Relaxed structures from a DFT study of an O vacancy near the interface of amorphous Al2O3 on amorphous InGaZn4O7

They can include metastable forms and reference structures, such as a clean host or a free molecule. Learned potentials proposed many of the starting structures, and made any amorphous part.

A periodic cell (Al104Ga22In22O309Zn88), relaxed in HSE06:
545
Lattice="11 11 0 -11 11 0 0 0 25.5228" pbc="T T T"
Zn 3.568 4.39 0.037
Al -7.375 12.344 0.015
Al 3.62 12.351 0.03
Zn 3.567 15.395 0.035
Zn 0.558 1.342 0.203
O -2.439 7.769 0.166
Zn 0.554 12.342 0.19
O -5.482 14.893 0.172
O 5.513 14.886 0.163
O -2.443 18.76 0.174
Al -0.314 4.588 0.322
Al -0.308 15.585 0.331
Zn 2.24 6.987 0.358
Zn -0.483 7.91 0.416
Zn -5.915 8.641 0.362
Zn 5.091 8.626 0.373
Zn 2.234 17.988 0.375
Zn -0.486 18.901 0.413
Ga -4.362 11.505 0.501
Ga 6.642 11.498 0.501
O -4 9.735 0.566
O 7.001 9.728 0.574
In -3.426 5.833 0.66
In -3.432 16.82 0.667
O -7.802 8.849 0.768
O 3.202 8.848 0.763
O 2.996 5.62 1.408
O -4.994 7.21 1.412
O 6.009 7.191 1.431
Zn -2.397 13.304 1.416
Zn 8.619 13.29 1.42
O 2.997 16.614 1.421
O -7.01 12.838 1.669
O 3.956 12.869 1.687
O -0.574 1.544 1.83
O -0.575 12.561 1.825
O -3.237 3.975 2.052
O -0.146 4.485 2.103
O 0.86 7.613 2.069
In -3.261 8.461 2.108
In 7.745 8.452 2.114
O -4.128 12.368 2.103
O 6.866 12.357 2.108
O -3.248 14.994 2.066
O -0.131 15.479 2.116
O 0.873 18.599 2.081
In -5.31 14.197 2.289
In 5.717 14.195 2.264
Zn 4.453 6.504 2.389
Zn 4.465 17.525 2.375
Zn 1.356 5.703 2.545
O -2.366 6.587 2.536
Zn -8.643 8.917 2.618
Zn 2.355 8.913 2.6
Zn 1.368 16.697 2.57
O -2.325 17.595 2.555
Zn -0.289 10.901 2.799
Zn 10.729 10.897 2.832
O -1.471 9.36 2.952
O -9.315 10.7 3.018
O 1.675 10.7 3.023
Ga -7.942 11.973 3.032
Ga 3.052 11.969 3.041
O -1.475 20.363 2.967
Zn 0.334 2.8 3.143
Zn 0.328 13.794 3.157
O 4.87 15.876 3.311
O 4.817 4.858 3.353
Zn -0.509 7.693 3.521
Zn -0.512 18.694 3.513
In -2.07 4.825 3.626
O -7.205 7.92 3.61
O 3.789 7.924 3.599
O -4.043 9.593 3.643
In -2.064 15.829 3.634
O 2.188 2.485 3.695
O 6.947 9.557 3.651
O -6.599 11.028 3.847
O 4.401 11.019 3.829
O 2.178 13.458 3.791
Zn -4.681 11.644 3.857
Zn 6.314 11.631 3.854
O 1.926 5.523 4.414
Zn -5.727 8.96 4.437
Zn 5.255 8.956 4.439
O -5.417 13.523 4.37
O 5.532 13.533 4.368
O 1.955 16.465 4.448
Ga -2.355 10.004 4.603
Ga 8.632 9.988 4.617
In 3.441 14.863 4.636
O -0.814 3.39 4.668
In 3.325 3.886 4.74
O -0.8 14.403 4.688
Zn -5.25 5.719 4.844
O 0.917 8.408 4.829
O 10.257 11.146 4.807
O -0.734 11.173 4.782
Zn -5.249 16.73 4.814
O 0.928 19.402 4.828
O -1.055 6.309 4.997
O -1.041 17.313 5.03
Zn 2.592 7.334 5.054
Zn 2.605 18.325 5.063
Zn 1.006 10.343 5.21
O -3.43 5.008 5.272
Zn -10.003 10.354 5.297
O -3.429 16.021 5.273
O -3.319 11.416 5.385
O 7.647 11.393 5.375
O -4.651 7.374 5.55
O 6.328 7.365 5.593
In 0.382 4.817 5.726
Zn -6.75 11.503 5.726
Zn 4.262 11.513 5.708
In 0.381 15.832 5.738
O -2.075 8.631 5.802
O -2.092 19.614 5.828
Ga -2.874 6.853 5.894
Zn -1.612 12.547 5.948
Zn 9.433 12.56 5.926
Ga -2.894 17.848 5.924
O 4.642 15.627 6.097
O -6.312 15.663 6.117
O -5.953 9.741 6.204
O 5.009 9.739 6.2
O -8.589 11.284 6.247
O 2.412 11.259 6.193
In -4.559 14.218 6.164
In 6.452 14.216 6.18
O 1.906 3.585 6.451
In -0.237 18.934 6.548
In -0.238 7.947 6.566
O 1.79 14.59 6.688
O 3.237 7.72 6.829
O 3.232 18.724 6.84
Zn -4.389 10.78 6.911
Zn 6.586 10.756 6.906
O 5.377 12.447 7.04
O -5.598 12.453 7.036
Zn 1.495 12.668 7.03
Zn 1.584 1.788 7.138
O 8.191 13.453 7.133
Zn -5.677 8.117 7.226
Zn 5.308 8.104 7.243
O -2.841 13.514 7.163
O 0.559 6.183 7.363
O 0.756 9.496 7.439
Zn -8.192 9.61 7.42
Zn 2.802 9.585 7.398
O 0.53 17.17 7.421
O 0.745 20.495 7.411
O -0.277 1.507 7.588
O -0.327 12.474 7.592
O -2.299 6.864 7.715
O -2.364 17.831 7.755
Ga 4.519 5.022 7.99
Zn 4.695 16.102 7.99
Zn 2.399 6.623 8.167
O -4.905 15.043 8.247
O 6.278 15.041 8.201
Zn 2.323 17.777 8.225
O 6.671 9.504 8.4
O -4.25 9.621 8.444
Zn -1.259 2.869 8.534
Zn 2.292 4.069 8.512
O 5.426 6.609 8.536
O -5.401 6.747 8.535
Ga 1.958 14.826 8.543
Zn 0.034 10.822 8.621
Zn -6.761 12.171 8.583
Zn 4.231 12.17 8.59
Zn -1.307 13.856 8.568
Zn 0.03 21.838 8.585
Zn -3.642 5.609 8.812
Zn 7.007 13.349 8.786
Zn -4.044 13.351 8.79
O -7.151 10.281 8.935
O 3.831 10.275 8.928
O 2.544 13.108 8.903
O -8.382 13.156 8.863
Zn -3.748 16.594 8.856
Zn -0.803 16.712 8.939
Zn -0.646 5.685 8.954
In -2.681 8.475 9.092
In 8.282 8.46 9.137
O 3.109 16.112 9.12
O -2.14 4.438 9.339
O 0.592 4.142 9.418
O 0.366 15.017 9.41
O -2.263 15.444 9.357
O 9.466 10.095 9.61
O -1.515 10.101 9.651
O 2.426 7.549 9.824
O 2.314 18.737 9.838
O 5.703 12.381 9.925
O -5.314 12.395 9.953
Zn -5.31 10.215 10.089
Zn 5.651 10.161 10.073
O -2.459 13.022 10.075
O 8.571 13.018 10.076
O -0.529 7.13 10.249
O -9.863 10.943 10.208
O 1.174 10.917 10.226
O -0.592 18.112 10.265
O -3.452 7.066 10.401
Zn 5.408 7.132 10.433
Zn -5.462 7.256 10.397
O -3.551 18.038 10.403
In 2.825 9.531 10.654
In -8.17 9.601 10.681
Ga 8.524 11.321 10.747
Ga -2.446 11.339 10.792
In -8.882 12.704 10.864
Ga 1.122 7.179 11.034
In 2.154 12.634 10.981
Ga 1.064 18.237 11.049
Ga -2.552 3.666 11.1
Ga -2.593 14.649 11.12
O -6.255 8.818 11.239
O 4.722 8.758 11.231
Zn 3.471 16.08 11.242
Zn 0.402 4.365 11.338
Zn -0.24 9.887 11.32
O 7.162 10.3 11.304
Zn -0.245 20.902 11.307
O -3.838 10.38 11.373
Ga -5.616 13.461 11.407
Ga 5.42 13.454 11.383
O -4.401 14.87 11.412
O 6.634 14.866 11.37
Zn 0.389 15.38 11.382
O -7.319 14.158 11.461
O 3.714 14.152 11.483
Zn -1.992 6.95 11.702
Zn -2.069 17.922 11.715
O -1.4 4.933 11.841
O -7.577 11.319 11.801
O 3.491 11.252 11.797
O -6.048 6.12 11.949
O -1.421 15.911 11.851
O 1.217 8.762 11.971
O 1.695 16.753 12.042
O 1.173 19.794 12.019
O 0.689 2.599 12.103
Zn 3.448 4.942 12.078
O 4.957 6.109 12.096
O 9.724 11.312 12.129
O -1.189 11.379 12.114
O 0.722 13.625 12.123
O 1.632 5.753 12.158
O -1.586 8.658 12.616
O -1.614 19.608 12.631
Zn -4.511 5.289 12.778
Zn -4.484 16.264 12.848
O -2.48 2.638 12.917
O -2.521 13.595 12.906
Ga -0.811 1.839 13.012
Zn -6.261 7.839 12.977
Zn 4.729 7.865 13.026
Zn -3.252 9.578 13.023
Zn 7.752 9.585 13.011
O 5.644 12.611 13.124
Ga -0.801 12.905 13.069
O -5.413 12.634 13.165
Al -6.952 11.536 13.401
Al 4.112 11.522 13.396
O -2.993 6.238 13.626
Zn 0.046 8.633 13.648
O -2.98 17.231 13.646
Zn 0.012 19.587 13.671
Zn -1.327 5.281 13.783
Zn -1.301 16.298 13.801
O 2.979 7.534 13.908
O 3.012 18.543 13.877
Al 2.019 17.076 14.034
Zn 1.505 2.737 14.127
O 2.819 4.485 14.149
Al 1.916 6.104 14.089
O -4.649 8.34 14.104
O 6.355 8.344 14.11
Ga -3.87 13.384 14.129
Ga 7.138 13.404 14.111
Zn 1.546 13.722 14.137
Zn 4.316 14.239 14.072
O 3.165 12.667 14.223
Zn -6.652 14.146 14.231
O 2.748 15.44 14.227
O 0.246 17.692 14.246
O 0.18 6.771 14.252
O -6.782 10.006 14.338
O 4.233 9.987 14.345
O -7.891 12.661 14.277
O 6.201 15.048 14.335
O 0.115 1.285 14.429
O -0.256 3.901 14.423
O 0.17 12.266 14.426
O -0.385 14.786 14.401
O -4.793 15.031 14.395
O 7.23 10.649 14.605
O -3.779 10.656 14.613
O 1.252 9.667 14.82
O 1.235 20.656 14.805
Al -8.152 8.935 14.937
Al -3.425 7.323 14.98
Al 2.854 8.931 14.958
Al -3.43 18.327 14.986
Al -5.212 9.78 15.247
Al 5.804 9.776 15.257
Al -10.634 11.023 15.543
Al 0.371 11.021 15.56
O -3.194 12.889 15.796
O 7.814 12.888 15.776
O -1.963 7.846 15.87
O -1.973 18.842 15.862
O 4.336 5.699 16.038
O 1.737 5.946 15.959
O -1.279 10.439 15.972
O 9.726 10.429 15.971
Al -2.874 11.18 16.001
Al 8.137 11.18 15.99
Al 5.909 15.775 16.047
O 4.36 16.684 16.014
O 1.85 17.011 15.996
Al -0.161 3.871 16.145
Al 0.129 6.76 16.054
Al -0.202 14.803 16.119
Al 2.986 15.428 16.145
Al -5.09 15.793 16.086
Al 0.224 17.722 16.065
Al 2.965 4.468 16.171
O -4.183 6.381 16.234
O -6.409 14.25 16.221
O 4.593 14.232 16.151
O -4.216 17.397 16.229
O 1.559 3.263 16.261
O 1.521 14.258 16.265
O -0.912 5.469 16.635
O -7.826 8.43 16.58
O 3.17 8.4 16.598
O -5.659 11.179 16.563
O 5.344 11.169 16.556
O -0.861 16.444 16.613
O -4.661 8.903 16.695
O 6.35 8.904 16.705
O -3.599 4.166 16.969
Al -1.268 8.989 16.984
O -10.06 11.55 17.034
O -3.583 15.184 16.997
Al -1.261 19.971 16.974
O 0.336 8.219 17.073
O 0.922 11.554 17.058
Al 4.86 12.785 17.12
O 0.344 19.206 17.061
O -1.11 2.932 17.227
Al -6.14 12.78 17.165
O -1.137 13.918 17.248
Al 3.501 17.484 17.402
Al 1.642 2.004 17.528
Al 3.552 6.508 17.456
Al 1.64 13.006 17.535
Al -3.015 13.561 17.529
Al 7.994 13.56 17.508
Al -2.465 5.38 17.555
Al -2.402 16.361 17.572
O -3.261 10.983 17.739
O 7.744 10.988 17.729
Al -4.592 7.46 17.791
Al 6.444 7.462 17.799
Al 1.921 8.655 17.844
Al 1.93 19.662 17.829
O 3.304 12.532 17.946
O 3.076 15.723 17.933
O 3.066 4.762 17.951
Al -4.919 10.24 17.978
Al 6.089 10.243 17.98
O -7.702 12.533 17.968
O 6.188 13.345 18.207
O -4.804 13.352 18.229
O -5.989 6.566 18.435
O 5.052 6.563 18.463
O -3.238 6.603 18.58
O 2.43 7.206 18.639
O -3.195 17.598 18.564
O 2.413 18.198 18.619
O -1.505 9.436 18.683
O -1.501 20.43 18.675
O -8.785 10.038 18.846
O 2.22 10.043 18.841
O 1.109 2.954 18.916
O 1.107 13.941 18.928
O 8.826 12.891 19.042
Al -0.787 3.089 19.086
O -1.85 4.572 19.104
O -5.021 8.821 19.077
O 6.004 8.822 19.087
O -2.186 12.893 19.069
Al -0.781 14.073 19.106
O -1.815 15.574 19.124
Al -2.055 11.137 19.242
Al 8.949 11.136 19.231
O -5.904 11.14 19.323
O 5.096 11.13 19.324
Al -7.667 11.332 19.264
Al 3.337 11.341 19.255
Al 2.516 4.192 19.498
Al 2.518 15.188 19.491
Al -5.244 14.108 19.74
Al 5.745 14.101 19.718
O -4.553 4.695 20.055
O 1.143 5.298 20.077
Al -5.811 5.935 20.074
Al 5.203 5.934 20.105
O 0.74 8.415 20.15
Al -0.987 8.505 20.072
O -7.042 14.122 20.108
O 3.95 14.107 20.104
O -4.533 15.7 20.072
O 1.14 16.293 20.07
Al -0.99 19.509 20.075
Al -2.827 5.63 20.157
Al -2.81 16.63 20.164
O 0.735 19.41 20.159
Al 2.036 6.962 20.343
O -0.32 11.255 20.267
O 10.679 11.25 20.266
Al 2.031 17.959 20.331
Al -9.818 10.144 20.432
Al 1.184 10.151 20.425
O -1.665 6.999 20.466
O -1.668 18.005 20.475
O 3.579 5.585 20.645
Al -5.952 8.639 20.57
Al 5.058 8.645 20.574
O -3.238 10.815 20.559
O 7.769 10.823 20.556
O 3.571 16.577 20.632
O -8.549 11.416 20.797
O 2.454 11.422 20.79
O -0.461 3.028 20.926
Al -4.888 11.347 20.865
Al 6.115 11.348 20.86
O -0.458 14.025 20.942
O -7.68 8.329 20.973
O 3.329 8.334 20.979
O 5.912 13.07 21.142
O -5.14 7.155 21.187
O 5.868 7.162 21.203
O -5.093 13.069 21.156
Al 0.572 4.358 21.421
Al 0.575 15.361 21.423
O -1.475 9.191 21.646
Al -0.252 1.431 21.662
O -5.7 9.987 21.653
O 5.311 9.989 21.66
Al -0.249 12.427 21.671
O -1.478 20.192 21.652
Al 4.267 13.633 21.844
Al -6.744 13.636 21.851
O 2.194 3.762 22.036
O -2.631 5.553 22.023
O 2.192 14.762 22.038
O -2.622 16.552 22.031
O 1.843 6.644 22.139
O 1.84 17.637 22.134
Al -1.971 7.298 22.189
Al -2.587 10.492 22.226
Al 8.415 10.497 22.228
Al -1.97 18.299 22.198
O -10.052 10.079 22.366
O 0.951 10.081 22.358
Al 3.286 5.336 22.512
O -1.761 12.133 22.525
O 9.241 12.137 22.526
Al 3.286 16.332 22.503
Al -8.652 11.323 22.588
Al 2.355 11.325 22.58
Al -8.015 8.062 22.743
Al 2.988 8.069 22.747
O 3.967 12.15 22.766
O -7.041 12.151 22.771
O -6.282 15.083 22.822
O 4.719 15.08 22.815
O 1.069 1.626 22.92
O 1.074 12.621 22.929
O -0.216 4.813 22.954
O -3.365 7.935 23.006
O 7.638 7.933 23.018
O -4.158 11.323 22.983
O 6.845 11.327 22.99
O -0.212 15.813 22.96
Al -5.02 7.213 23.08
Al 5.981 7.218 23.093
O -6.782 6.821 23.154
O 4.218 6.824 23.165
Al -2.048 4.589 23.339
O -0.559 7.494 23.264
Al -2.042 15.586 23.347
O -0.557 18.494 23.273
Al -0.381 9.31 23.364
Al -5.929 10.559 23.377
Al 5.073 10.568 23.382
O -3.442 14.382 23.402
O 7.557 14.382 23.399
Al -0.382 20.31 23.371
O -7.738 9.841 23.473
O 3.263 9.85 23.477
Al -3.101 12.661 23.546
Al 7.903 12.663 23.55
Al 0.824 6.358 23.648
Al 0.829 17.356 23.651
Al 1.645 3.267 23.766
Al 1.649 14.269 23.765
O -2.034 9.948 23.888
O 8.966 9.95 23.895
Al -4.957 15.218 24.01
Al 6.042 15.217 24.004
O 2.275 5.089 24.078
O -5.243 8.865 24.081
O 5.756 8.868 24.09
O 2.28 16.089 24.079
O -4.46 5.878 24.212
O 1.941 7.874 24.209
O -4.459 16.878 24.218
O 1.946 18.864 24.213
Al -3.301 8.894 24.548
Al 7.702 8.893 24.555
O -7.985 13.74 24.756
O 3.018 13.738 24.754
Al -8.88 9.57 24.991
Al 2.121 9.577 24.992
O 0.391 3.164 25.091
O -1.926 4.75 25.115
O 0.301 9.542 25.07
O -5.947 11.407 25.064
O 5.049 11.415 25.076
O 0.396 14.166 25.092
O -1.923 15.742 25.127
O 0.301 20.529 25.077
O -2.989 12.475 25.267
O 8.01 12.474 25.272
O 0.345 6.154 25.409
O 0.348 17.15 25.415
O -8.827 11.325 25.463
O 2.175 11.326 25.487
